Relaxed structures: I-4 Ni3P(100) on Pnma NiSi(111)

3 cells of Ni3P(100) on 3 of NiSi(111), with [011] along [1-21]; the film is strained by +2.3% and −2.8% in the plane and +0.5% along its normal. The learned potential PET-MAD placed the film on the substrate, for up to three pairs of terminations. DFT then relaxed up to 6 Å on each side of the interface, with the rest of the substrate held and the rest of the film rigid, and the same atoms of each slab alone.

The interface (168 Ni, 36 P and 60 Si atoms), relaxed in r2SCAN+rVV10:
264
Lattice="-7.9145 6.2264 0 -10.3782 -6.2264 0 0 0 38.4" pbc="T T F"
Si -13.395 -3.519 6.913
Si -7.297 -3.519 6.913
Si -9.114 2.707 6.913
Ni -11.762 -5.082 7.105
Si -15.173 -0.509 7.082
Si -9.075 -0.509 7.082
Si -2.977 -0.509 7.082
Si -17.512 0.235 7.093
Si -11.414 0.235 7.093
Si -5.316 0.235 7.093
Ni -13.579 1.145 7.105
Ni -7.481 1.145 7.105
Ni -12.952 -1.359 7.354
Ni -6.854 -1.359 7.354
Ni -8.671 4.868 7.354
Si -11.105 -2.794 7.484
Si -5.008 -2.794 7.484
Si -6.825 3.432 7.484
Ni -15.048 -2.516 8.221
Ni -8.95 -2.517 8.221
Ni -10.767 3.71 8.221
Ni -15.905 1.226 8.542
Ni -9.808 1.226 8.542
Ni -3.71 1.226 8.542
Si -11.829 -4.651 9.286
Si -13.646 1.576 9.286
Si -7.549 1.576 9.286
Ni -18.052 0.023 9.454
Ni -11.955 0.023 9.454
Ni -5.857 0.023 9.454
Si -13.351 -1.756 9.601
Si -7.253 -1.756 9.601
Si -15.795 -0.771 9.636
Si -9.698 -0.771 9.636
Si -3.6 -0.771 9.636
Si -9.07 4.47 9.601
Ni -11.099 -2.508 9.852
Ni -5.002 -2.508 9.852
Ni -6.819 3.718 9.852
Si -9.395 -4.035 9.998
Si -11.212 2.192 9.998
Si -5.114 2.192 9.998
Ni -13.258 -3.738 10.771
Ni -7.161 -3.738 10.771
Ni -8.978 2.489 10.771
Ni -14.107 0.007 11.006
Ni -8.01 0.007 11.006
Ni -1.912 0.007 11.006
Si -10.043 -5.916 11.734
Si -11.86 0.31 11.734
Si -5.763 0.31 11.734
Ni -16.249 -1.217 11.945
Ni -10.151 -1.217 11.945
Ni -4.054 -1.217 11.945
Si -11.56 -2.981 12.088
Si -5.462 -2.981 12.088
Si -14.001 -1.977 12.147
Si -7.903 -1.977 12.147
Si -7.279 3.246 12.088
Si -9.72 4.249 12.147
Ni -9.312 -3.74 12.29
Ni -11.129 2.486 12.29
Ni -5.031 2.486 12.29
Si -15.517 0.959 12.502
Si -9.42 0.959 12.502
Si -3.322 0.959 12.502
Ni -7.196 1.236 13.198
Ni -11.435 -4.972 13.261
Ni -13.263 1.266 13.254
Ni -12.278 -1.242 13.486
Ni -6.185 -1.208 13.489
Ni -8.008 4.996 13.514
Si -16.14 -0.871 14.219
Si -10.057 -0.937 14.241
Si -3.943 -0.94 14.248
Ni -14.465 -2.466 14.291
Ni -8.343 -2.439 14.444
Ni -10.175 3.779 14.425
Si -5.444 1.941 14.5
Si -12.177 -3.243 14.649
Si -11.567 1.999 14.613
Si -7.964 2.972 14.609
Si -6.067 -3.168 14.667
Ni -15.467 1.325 14.739
Si -9.802 -4.225 14.764
Ni -9.343 1.226 14.8
Ni -3.197 1.204 14.802
Si -13.692 -0.299 14.978
Si -7.565 -0.245 14.998
Si -1.385 -0.224 15.095
Ni -11.438 0.038 15.722
Ni -5.297 -0.003 15.776
Ni -6.236 3.716 15.775
Ni -17.386 -0.022 15.896
Ni -10.564 -2.385 16.03
Ni -4.349 -2.506 16.055
Si -14.104 -2.429 16.44
Si -8.371 -1.908 16.677
Si -10.034 4.081 16.692
Ni -12.482 -3.922 16.862
Si -15.238 0.754 16.92
Ni -8.319 2.5 16.889
Ni -6.54 -3.365 17.014
Si -6.016 1.821 16.953
Ni -9.049 -4.047 17.067
Si -12.511 1.612 17.132
Ni -13.34 -0.428 17.217
Si -9.744 0.722 17.187
Ni -1.391 -0.111 17.341
Ni -7.431 0.117 17.287
Si -3.631 0.711 17.337
Si -7.522 4.636 17.54
Ni -15.637 -1.262 17.56
Si -5.501 -1.382 17.707
Si -11.912 -1.995 18.003
Ni -10.77 2.481 18.043
Ni -9.801 -1.233 18.243
Ni -4.43 2.731 18.233
Si -10.817 -4.566 18.363
Ni -3.457 -1.301 18.498
Ni -7.439 -1.794 18.833
Ni -9.174 3.953 18.869
Ni -16.439 0.51 18.972
Ni -6.786 2.604 19.009
P -7.218 -3.96 19.135
Ni -11.755 0.382 19.058
Ni -12.936 2.747 19.229
P -6.471 0.335 19.331
Ni -12.668 -3.795 19.421
P -15.827 -1.826 19.543
Ni -13.666 -1.402 19.529
Ni -8.665 0.702 19.483
Ni -4.301 0.755 19.59
Ni -9.336 -3.489 19.719
Ni -1.566 0.132 19.905
Ni -7.479 4.893 19.992
Ni -11.225 -1.851 20.193
Ni -10.417 2.35 20.315
Ni -5.459 -1.267 20.392
P -9.059 -1.365 20.451
Ni -14.232 0.915 20.551
P -8.293 2.765 20.592
P -9.859 -5.498 20.697
Ni -4.623 2.895 20.747
P -3.344 -0.706 20.937
P -12.194 1.49 21.04
Ni -7.375 -2.809 21.08
Ni -6.695 1.354 21.196
P -12.939 -2.667 21.271
Ni -16.059 -0.665 21.309
Ni -10.295 0.127 21.492
Ni -11.117 -4.03 21.608
Ni -9.511 4.3 21.562
Ni -3.051 1.348 21.799
Ni -12.698 -0.509 21.886
Ni -11.923 3.626 21.878
Ni -7.742 -0.554 22.088
Ni -8.494 -4.619 22.194
Ni -6.876 3.619 22.181
Ni -9.749 -2.193 22.409
Ni -8.978 1.932 22.491
Ni -8.138 6.056 22.508
P -6.103 -1.935 22.614
Ni -4.978 -0.048 22.646
P -14.764 0.171 22.728
P -5.272 2.163 22.704
Ni -14.506 -2.062 22.839
Ni -13.706 2.099 22.753
Ni -11.4 1.502 23.314
Ni -12.18 -2.633 23.389
Ni -2.685 -0.591 23.368
P -11.905 -4.902 23.525
P -11.023 -0.71 23.482
P -10.266 3.422 23.515
Ni -7.827 -2.714 23.767
Ni -16.561 -0.656 23.805
Ni -7.024 1.406 23.784
Ni -9.87 -4.315 24.097
Ni -9.006 -0.179 24.081
Ni -8.225 3.974 24.094
Ni -3.694 1.676 24.22
Ni -4.53 -2.463 24.273
Ni -13.225 -0.386 24.29
Ni -6.432 -0.805 24.587
Ni -15.168 1.271 24.587
Ni -5.611 3.346 24.587
P -13.797 -2.42 25.012
Ni -10.276 -2.119 25.04
P -4.24 -0.345 25.012
Ni -0.719 -0.043 25.04
P -12.976 1.731 25.012
Ni -9.454 2.032 25.04
Ni -12.091 -3.842 25.553
P -8.187 -1.587 25.605
Ni -11.27 0.309 25.553
P -16.922 0.489 25.605
P -7.365 2.564 25.605
Ni -10.449 4.46 25.553
Ni -6.346 -3.01 26.027
Ni -15.082 -0.934 26.027
Ni -5.525 1.141 26.027
Ni -8.737 -3.633 26.331
Ni -7.916 0.518 26.331
Ni -7.095 4.669 26.331
Ni -12.477 -1.536 26.563
Ni -2.92 0.539 26.563
Ni -11.656 2.615 26.563
Ni -4.964 -1.218 26.859
Ni -13.7 0.857 26.859
Ni -4.143 2.933 26.859
P -10.9 -2.945 27.13
P -10.079 1.206 27.13
P -9.258 5.357 27.13
Ni -10.604 -5.159 27.245
Ni -9.782 -1.008 27.245
Ni -8.961 3.143 27.245
Ni -7.451 -1.599 27.751
Ni -16.187 0.476 27.751
Ni -6.63 2.552 27.751
P -7.065 -3.852 27.926
P -15.801 -1.777 27.926
P -6.244 0.299 27.926
Ni -12.641 -3.729 28.285
Ni -3.084 -1.653 28.285
Ni -11.82 0.422 28.285
Ni -13.743 -1.313 28.557
Ni -4.186 0.762 28.557
Ni -12.922 2.838 28.557
Ni -9.291 -3.454 28.66
Ni -8.469 0.696 28.66
Ni -7.648 4.847 28.66
Ni -11.209 -1.834 29.099
Ni -1.652 0.241 29.099
Ni -10.388 2.317 29.099
P -9.83 -5.482 29.396
P -9.009 -1.331 29.396
Ni -5.506 -1.149 29.357
Ni -14.242 0.926 29.357
P -8.188 2.82 29.396
Ni -4.685 3.002 29.357
Ni -7.273 -2.845 29.911
Ni -16.009 -0.769 29.911
Ni -6.452 1.306 29.911
P -12.831 -2.649 30.257
P -3.274 -0.573 30.257
P -12.01 1.502 30.257
Ni -11.097 -4.061 30.426
Ni -10.276 0.09 30.426
Ni -9.455 4.241 30.426
Ni -12.786 -0.478 30.782
Ni -3.229 1.597 30.782
Ni -11.964 3.673 30.782
Ni -8.475 -4.723 30.899
Ni -7.654 -0.572 30.899
Ni -6.833 3.579 30.899
Ni -9.477 -2.442 31.069
Ni -8.656 1.709 31.069
Ni -7.835 5.86 31.069
Ni -14.57 -2.131 31.461
P -6.079 -2 31.538
Ni -5.013 -0.055 31.461
P -14.815 0.076 31.538
Ni -13.748 2.02 31.461
P -5.258 2.151 31.538

The strained slab of I-4 Ni3P(100) alone (108 Ni and 36 P atoms), relaxed in r2SCAN+rVV10:
144
Lattice="-7.9145 6.2264 0 -10.3782 -6.2264 0 0 0 25.6" pbc="T T F"
P -7.144 -3.869 6.579
P -15.88 -1.793 6.58
Ni -7.389 -1.661 6.597
P -6.323 0.282 6.58
Ni -16.125 0.415 6.596
Ni -6.568 2.49 6.597
Ni -12.804 -3.783 7.008
Ni -3.247 -1.708 7.007
Ni -11.982 0.367 7.008
Ni -13.833 -1.272 7.188
Ni -4.276 0.804 7.188
Ni -13.012 2.879 7.189
Ni -9.233 -3.535 7.267
Ni -8.412 0.616 7.266
Ni -7.591 4.766 7.266
Ni -11.26 -1.841 7.631
Ni -1.703 0.235 7.631
Ni -10.439 2.31 7.631
P -9.936 -5.554 7.877
P -9.115 -1.403 7.876
P -8.294 2.748 7.877
Ni -5.534 -1.115 8.118
Ni -14.27 0.96 8.118
Ni -4.713 3.036 8.118
Ni -7.353 -2.883 8.691
P -12.966 -2.597 8.687
Ni -16.09 -0.807 8.691
P -3.409 -0.522 8.687
Ni -6.533 1.269 8.691
P -12.145 1.554 8.687
Ni -11.121 -4.057 8.989
Ni -10.3 0.095 8.989
Ni -9.479 4.245 8.989
Ni -12.691 -0.51 9.4
Ni -3.134 1.566 9.4
Ni -11.869 3.641 9.4
Ni -8.584 -4.729 9.537
Ni -7.763 -0.579 9.537
Ni -6.942 3.573 9.537
Ni -9.753 -2.238 9.863
Ni -8.932 1.913 9.863
Ni -8.111 6.064 9.863
P -6.107 -1.935 10.159
P -14.843 0.14 10.159
P -5.286 2.215 10.159
Ni -14.51 -2.076 10.289
Ni -4.953 0 10.289
Ni -13.689 2.075 10.289
Ni -12.181 -2.665 10.822
Ni -2.624 -0.59 10.822
Ni -11.359 1.486 10.822
P -11.85 -4.901 10.965
P -11.029 -0.75 10.965
P -10.207 3.401 10.965
Ni -7.85 -2.757 11.248
Ni -16.586 -0.682 11.248
Ni -7.029 1.393 11.248
Ni -9.829 -4.355 11.534
Ni -9.008 -0.204 11.534
Ni -8.187 3.947 11.534
Ni -4.517 -2.481 11.758
Ni -13.253 -0.406 11.758
Ni -3.696 1.67 11.758
Ni -6.434 -0.829 12.055
Ni -15.17 1.247 12.055
Ni -5.613 3.322 12.055
P -13.799 -2.444 12.479
Ni -10.278 -2.142 12.507
P -4.242 -0.369 12.479
Ni -0.721 -0.067 12.507
P -12.978 1.707 12.479
Ni -9.456 2.009 12.507
Ni -12.093 -3.866 13.021
Ni -11.272 0.285 13.021
Ni -10.45 4.436 13.021
P -8.188 -1.61 13.073
P -16.924 0.465 13.073
P -7.367 2.541 13.073
Ni -6.348 -3.033 13.494
Ni -15.084 -0.958 13.494
Ni -5.527 1.118 13.494
Ni -8.739 -3.657 13.798
Ni -7.918 0.494 13.798
Ni -7.096 4.645 13.798
Ni -12.479 -1.56 14.03
Ni -2.922 0.516 14.03
Ni -11.658 2.591 14.03
Ni -4.966 -1.242 14.326
Ni -13.702 0.834 14.326
Ni -4.145 2.909 14.326
P -10.902 -2.969 14.597
P -10.081 1.182 14.597
P -9.259 5.333 14.597
Ni -10.605 -5.182 14.712
Ni -9.784 -1.031 14.712
Ni -8.963 3.12 14.712
Ni -7.453 -1.623 15.218
Ni -16.189 0.452 15.218
Ni -6.632 2.528 15.218
P -7.067 -3.876 15.393
P -15.803 -1.8 15.393
P -6.246 0.275 15.393
Ni -12.643 -3.752 15.752
Ni -3.086 -1.677 15.752
Ni -11.822 0.398 15.752
Ni -13.745 -1.337 16.024
Ni -4.188 0.739 16.024
Ni -12.924 2.814 16.024
Ni -9.292 -3.478 16.127
Ni -8.471 0.673 16.127
Ni -7.65 4.824 16.127
Ni -11.211 -1.858 16.566
Ni -1.654 0.218 16.566
Ni -10.39 2.293 16.566
Ni -5.508 -1.173 16.824
Ni -14.244 0.903 16.824
Ni -4.687 2.978 16.824
P -9.832 -5.506 16.863
P -9.011 -1.355 16.863
P -8.19 2.796 16.863
Ni -7.275 -2.868 17.378
Ni -16.011 -0.793 17.378
Ni -6.454 1.283 17.378
P -12.833 -2.673 17.725
P -3.276 -0.597 17.725
P -12.012 1.478 17.725
Ni -11.099 -4.085 17.893
Ni -10.278 0.066 17.893
Ni -9.457 4.217 17.893
Ni -12.788 -0.502 18.249
Ni -3.231 1.574 18.249
Ni -11.966 3.649 18.249
Ni -8.477 -4.747 18.366
Ni -7.656 -0.596 18.366
Ni -6.835 3.555 18.366
Ni -9.479 -2.465 18.536
Ni -8.658 1.686 18.536
Ni -7.837 5.836 18.536
Ni -14.572 -2.155 18.929
Ni -5.014 -0.079 18.929
Ni -13.75 1.996 18.929
P -6.081 -2.023 19.006
P -14.817 0.052 19.006
P -5.26 2.127 19.006

The interface (168 Ni, 36 P and 60 Si atoms), relaxed in r2SCAN+rVV10:
264
Lattice="-7.9145 6.2264 0 -10.3782 -6.2264 0 0 0 38.4" pbc="T T F"
Si -13.395 -3.519 6.906
Si -7.297 -3.519 6.906
Si -9.114 2.707 6.906
Ni -11.762 -5.082 7.098
Si -15.173 -0.509 7.075
Si -9.075 -0.509 7.075
Si -2.977 -0.509 7.075
Si -17.512 0.235 7.086
Si -11.414 0.235 7.086
Si -5.316 0.235 7.086
Ni -13.579 1.145 7.098
Ni -7.481 1.145 7.098
Ni -12.952 -1.359 7.348
Ni -6.854 -1.359 7.348
Ni -8.671 4.868 7.348
Si -11.105 -2.794 7.477
Si -5.008 -2.794 7.477
Si -6.825 3.432 7.477
Ni -15.048 -2.516 8.214
Ni -8.95 -2.517 8.214
Ni -10.767 3.71 8.214
Ni -15.905 1.226 8.535
Ni -9.808 1.226 8.535
Ni -3.71 1.226 8.535
Si -11.829 -4.651 9.279
Si -13.646 1.576 9.279
Si -7.549 1.576 9.279
Ni -18.052 0.023 9.447
Ni -11.955 0.023 9.447
Ni -5.857 0.023 9.447
Si -13.351 -1.756 9.594
Si -7.253 -1.756 9.594
Si -15.795 -0.771 9.629
Si -9.698 -0.771 9.629
Si -3.6 -0.771 9.629
Si -9.07 4.47 9.594
Ni -11.099 -2.508 9.845
Ni -5.002 -2.508 9.845
Ni -6.819 3.718 9.845
Si -9.395 -4.035 9.991
Si -11.212 2.192 9.991
Si -5.114 2.192 9.991
Ni -13.258 -3.738 10.764
Ni -7.161 -3.738 10.764
Ni -8.978 2.489 10.764
Ni -14.107 0.007 10.999
Ni -8.01 0.007 10.999
Ni -1.912 0.007 10.999
Si -10.043 -5.916 11.726
Si -11.86 0.31 11.726
Si -5.763 0.31 11.726
Ni -16.249 -1.217 11.938
Ni -10.151 -1.217 11.938
Ni -4.054 -1.217 11.938
Si -11.56 -2.981 12.081
Si -5.462 -2.981 12.081
Si -14.001 -1.977 12.14
Si -7.903 -1.977 12.14
Si -7.279 3.246 12.081
Si -9.72 4.249 12.14
Ni -9.312 -3.74 12.283
Ni -11.129 2.486 12.283
Ni -5.031 2.486 12.283
Si -15.517 0.959 12.495
Si -9.42 0.959 12.495
Si -3.322 0.959 12.495
Ni -11.458 -4.98 13.217
Ni -13.25 1.278 13.207
Ni -7.182 1.258 13.203
Ni -12.264 -1.228 13.462
Ni -6.184 -1.213 13.465
Ni -8.024 4.987 13.505
Si -16.16 -0.911 14.222
Si -3.937 -0.913 14.213
Ni -14.447 -2.448 14.319
Si -10.084 -0.929 14.29
Ni -8.346 -2.456 14.412
Si -5.495 2.048 14.549
Ni -10.179 3.761 14.458
Si -9.761 -4.249 14.597
Si -12.192 -3.22 14.622
Si -6.075 -3.193 14.607
Si -11.561 1.962 14.645
Si -7.965 2.985 14.668
Ni -3.233 1.249 14.775
Ni -15.4 1.271 14.751
Si -7.593 -0.254 14.927
Si -13.654 -0.239 14.89
Ni -9.341 1.227 14.859
Si -1.518 -0.288 15.009
Ni -5.332 0.081 15.7
Ni -17.581 -0.04 15.769
Ni -11.436 0.001 15.924
Ni -6.274 3.75 15.91
Ni -10.51 -2.524 15.977
Ni -4.395 -2.43 15.956
Si -14.284 -2.055 16.49
Si -8.279 -1.981 16.652
Ni -12.586 -3.65 16.847
Ni -6.564 -3.549 16.82
Si -10.077 4.045 16.804
Si -15.969 1.007 16.979
Ni -8.336 2.577 17.021
Ni -13.771 0.125 17.074
Ni -7.575 0.192 17.136
Si -5.992 1.823 17.111
Si -10.51 -4.545 17.188
Si -3.657 0.882 17.169
Si -12.321 1.821 17.196
Ni -1.524 -0.01 17.265
Si -5.782 -1.392 17.425
Si -9.83 0.895 17.378
Ni -15.918 -1.105 17.699
Si -7.762 4.706 17.664
Si -12.121 -1.568 17.76
Ni -9.926 -1.226 17.998
Ni -8.906 -3.466 18.21
Ni -3.662 -1.15 18.192
Ni -4.179 2.955 18.263
Ni -10.711 2.637 18.516
Ni -7.417 -1.471 18.907
Ni -6.573 3.032 18.911
Ni -5.321 -3.047 19.026
Ni -11.355 -3.483 19.117
Ni -13.909 -1.047 19.215
Ni -15.701 0.764 19.176
Ni -4.789 0.941 19.212
P -6.972 0.658 19.449
Ni -9.314 4.478 19.388
Ni -10.184 -6.11 19.538
Ni -10.275 0.392 19.679
P -16.295 -1.239 19.8
P -7.493 -3.423 19.86
Ni -8.509 2.113 19.976
P -2.972 2.052 19.999
P -11.534 4.03 20.142
Ni -9.359 -2.024 20.212
P -12.315 -0.099 20.226
Ni -5.489 -0.878 20.539
Ni -3.063 -0.134 20.709
Ni -14.006 1.327 20.712
Ni -4.707 3.374 20.677
Ni -12.598 -2.294 20.938
Ni -11.7 1.984 20.899
Ni -9.054 -4.405 21.073
Ni -8.119 -0.168 21.122
Ni -7.348 4.017 21.102
Ni -11.635 -4.761 21.42
Ni -6.08 1.505 21.369
P -8.819 5.547 21.403
Ni -6.778 -2.552 21.63
Ni -15.447 -0.444 21.573
P -10.54 -2.905 21.686
P -9.635 1.327 21.664
Ni -9.917 3.572 21.679
Ni -10.776 -0.687 21.817
Ni -3.512 1.957 22.333
Ni -4.314 -2.139 22.366
Ni -13.061 -0.135 22.418
P -4.706 0.081 22.429
P -14.232 -2.036 22.558
P -13.361 2.161 22.591
Ni -17.532 -0.012 22.715
Ni -8.791 -2.07 22.791
Ni -7.915 2.104 22.785
Ni -5.94 3.697 23.043
Ni -6.728 -0.464 23.07
Ni -2.479 -0.246 23.133
Ni -15.488 1.631 23.054
Ni -12.045 -2.349 23.316
Ni -11.192 1.851 23.284
Ni -10.166 -4.038 23.544
Ni -9.31 0.183 23.577
Ni -8.502 4.346 23.552
P -12.34 -4.48 23.991
P -11.489 -0.291 24.017
Ni -5.458 1.467 24.006
P -10.655 3.898 23.991
Ni -6.27 -2.676 24.076
Ni -15.016 -0.605 24.055
Ni -14.028 -3.027 24.545
Ni -4.471 -0.951 24.545
Ni -13.206 1.124 24.545
P -8.375 -3.207 24.597
P -7.554 0.944 24.597
P -6.733 5.095 24.597
Ni -10.215 -1.784 25.018
Ni -0.658 0.292 25.018
Ni -9.394 2.367 25.018
Ni -7.825 -1.16 25.322
Ni -16.561 0.915 25.322
Ni -7.003 2.991 25.322
Ni -12.818 -1.174 25.545
Ni -3.261 0.901 25.545
Ni -11.997 2.977 25.545
Ni -11.581 -3.602 25.872
Ni -10.76 0.549 25.872
Ni -9.939 4.7 25.872
P -5.703 -1.847 26.093
P -14.438 0.228 26.093
P -4.881 2.304 26.093
Ni -6.819 -3.783 26.227
Ni -15.555 -1.708 26.227
Ni -5.998 0.368 26.227
Ni -9.143 -3.207 26.752
Ni -8.322 0.944 26.752
Ni -7.501 5.095 26.752
P -10.313 -5.106 26.94
P -9.492 -0.955 26.94
P -8.67 3.196 26.94
Ni -13.501 -3.123 27.201
Ni -3.944 -1.047 27.201
Ni -12.68 1.028 27.201
Ni -11.54 -1.489 27.527
Ni -1.983 0.587 27.527
Ni -10.719 2.662 27.527
Ni -7.276 -1.329 27.683
Ni -16.012 0.747 27.683
Ni -6.455 2.822 27.683
Ni -5.323 -2.944 28.015
Ni -14.059 -0.868 28.015
Ni -4.502 1.207 28.015
Ni -11.085 -3.684 28.425
P -7.587 -3.426 28.402
P -16.323 -1.35 28.402
Ni -10.264 0.467 28.425
P -6.766 0.725 28.402
Ni -9.443 4.617 28.425
Ni -9.312 -1.987 28.912
Ni -18.048 0.088 28.912
Ni -8.491 2.164 28.912
P -12.317 -0.114 29.076
P -2.76 1.962 29.076
P -11.496 4.037 29.076
Ni -5.402 -0.717 29.323
Ni -14.138 1.358 29.323
Ni -4.581 3.434 29.323
Ni -8.983 -4.257 29.926
Ni -8.161 -0.106 29.926
Ni -7.34 4.045 29.926
Ni -12.565 -2.252 29.955
Ni -3.008 -0.177 29.955
Ni -11.743 1.898 29.955
Ni -6.759 -2.587 30.217
Ni -15.495 -0.512 30.217
Ni -5.938 1.563 30.217
Ni -11.562 -4.764 30.596
P -10.513 -2.844 30.637
Ni -10.741 -0.613 30.596
P -9.692 1.307 30.637
Ni -9.92 3.538 30.596
P -8.871 5.458 30.637
Ni -4.437 -2.075 31.115
Ni -13.173 0 31.115
Ni -3.616 2.076 31.115
Ni -8.695 -2.066 31.34
Ni -17.431 0.009 31.34
Ni -7.874 2.085 31.34
P -14.223 -1.887 31.411
P -4.666 0.188 31.411
P -13.402 2.264 31.411
Ni -6.599 -0.588 31.552
Ni -15.335 1.487 31.552
Ni -5.778 3.563 31.552

The strained slab of I-4 Ni3P(100) alone (108 Ni and 36 P atoms), relaxed in r2SCAN+rVV10:
144
Lattice="-7.9145 6.2264 0 -10.3782 -6.2264 0 0 0 25.6" pbc="T T F"
Ni -7.247 -1.211 6.522
Ni -15.981 0.864 6.523
Ni -6.425 2.94 6.523
P -7.631 -3.324 6.94
Ni -5.412 -2.826 6.897
P -16.368 -1.248 6.941
Ni -14.148 -0.754 6.894
P -6.811 0.827 6.94
Ni -4.591 1.324 6.898
Ni -10.928 -3.867 7.212
Ni -10.109 0.283 7.212
Ni -9.286 4.435 7.212
P -3.514 -2.103 7.474
P -12.252 -0.027 7.476
P -2.692 2.048 7.475
Ni -9.214 -1.995 7.666
Ni -17.95 0.081 7.666
Ni -8.394 2.156 7.665
Ni -5.422 -0.676 8.022
Ni -14.154 1.397 8.02
Ni -4.6 3.474 8.022
Ni -12.588 -2.156 8.285
Ni -3.031 -0.081 8.285
Ni -11.765 1.997 8.284
Ni -8.87 -4.271 8.596
Ni -8.05 -0.12 8.595
Ni -7.228 4.031 8.596
Ni -6.819 -2.543 8.923
Ni -15.554 -0.466 8.923
Ni -5.998 1.609 8.924
P -10.501 -2.872 9.122
P -9.68 1.279 9.121
P -8.858 5.43 9.122
Ni -11.632 -4.838 9.294
Ni -10.81 -0.687 9.295
Ni -9.989 3.465 9.295
Ni -4.363 -2.117 9.761
Ni -13.098 -0.042 9.761
Ni -3.542 2.033 9.761
P -14.227 -1.957 9.94
P -4.671 0.118 9.94
P -13.406 2.194 9.939
Ni -8.744 -2.054 10.241
Ni -17.479 0.022 10.241
Ni -7.923 2.098 10.241
Ni -6.705 -0.458 10.527
Ni -15.44 1.617 10.527
Ni -5.883 3.693 10.527
Ni -12.069 -2.342 10.706
Ni -2.512 -0.266 10.706
Ni -11.248 1.81 10.705
Ni -10.146 -3.972 11.045
Ni -9.325 0.179 11.045
Ni -8.504 4.33 11.046
P -12.352 -4.449 11.454
Ni -6.276 -2.676 11.493
Ni -15.012 -0.601 11.493
P -11.531 -0.298 11.454
Ni -5.455 1.474 11.493
P -10.71 3.853 11.454
P -8.382 -3.207 12.048
Ni -14.035 -3.027 11.996
Ni -4.478 -0.952 11.996
P -7.561 0.944 12.048
Ni -13.213 1.124 11.996
P -6.74 5.095 12.048
Ni -10.222 -1.784 12.469
Ni -0.665 0.291 12.469
Ni -9.401 2.367 12.469
Ni -7.832 -1.161 12.773
Ni -16.567 0.915 12.773
Ni -7.01 2.99 12.773
Ni -12.825 -1.175 12.996
Ni -3.268 0.901 12.996
Ni -12.004 2.976 12.996
Ni -11.588 -3.602 13.323
Ni -10.767 0.549 13.323
Ni -9.946 4.699 13.323
P -5.71 -1.848 13.544
P -14.445 0.228 13.544
P -4.888 2.303 13.544
Ni -6.826 -3.784 13.678
Ni -15.562 -1.708 13.678
Ni -6.005 0.367 13.678
Ni -9.15 -3.208 14.203
Ni -8.329 0.943 14.203
Ni -7.508 5.094 14.203
P -10.32 -5.107 14.391
P -9.499 -0.956 14.391
P -8.677 3.195 14.391
Ni -13.508 -3.123 14.652
Ni -3.951 -1.048 14.652
Ni -12.687 1.028 14.652
Ni -11.547 -1.489 14.978
Ni -1.99 0.586 14.978
Ni -10.726 2.662 14.978
Ni -7.283 -1.329 15.134
Ni -16.019 0.746 15.134
Ni -6.462 2.821 15.134
Ni -5.33 -2.944 15.466
Ni -14.066 -0.869 15.466
Ni -4.509 1.207 15.466
Ni -11.092 -3.685 15.876
P -7.594 -3.426 15.853
P -16.33 -1.351 15.853
Ni -10.271 0.466 15.876
P -6.773 0.725 15.853
Ni -9.45 4.617 15.876
Ni -9.319 -1.988 16.363
Ni -18.055 0.088 16.363
Ni -8.498 2.163 16.363
P -12.324 -0.114 16.527
P -2.767 1.961 16.527
P -11.503 4.037 16.527
Ni -5.409 -0.718 16.774
Ni -14.144 1.358 16.774
Ni -4.588 3.433 16.774
Ni -8.989 -4.257 17.377
Ni -12.572 -2.253 17.406
Ni -3.015 -0.177 17.406
Ni -8.168 -0.106 17.377
Ni -11.75 1.898 17.406
Ni -7.347 4.045 17.377
Ni -6.766 -2.588 17.668
Ni -15.502 -0.513 17.668
Ni -5.945 1.563 17.668
Ni -11.569 -4.764 18.047
Ni -10.748 -0.614 18.047
Ni -9.927 3.537 18.047
P -10.52 -2.845 18.088
P -9.699 1.306 18.088
P -8.878 5.457 18.088
Ni -4.444 -2.075 18.566
Ni -13.18 0 18.566
Ni -3.623 2.075 18.566
Ni -8.702 -2.067 18.791
Ni -17.438 0.009 18.791
Ni -7.881 2.084 18.791
P -14.23 -1.888 18.863
P -4.673 0.188 18.863
P -13.409 2.263 18.863
Ni -6.606 -0.589 19.003
Ni -15.342 1.487 19.003
Ni -5.785 3.562 19.003
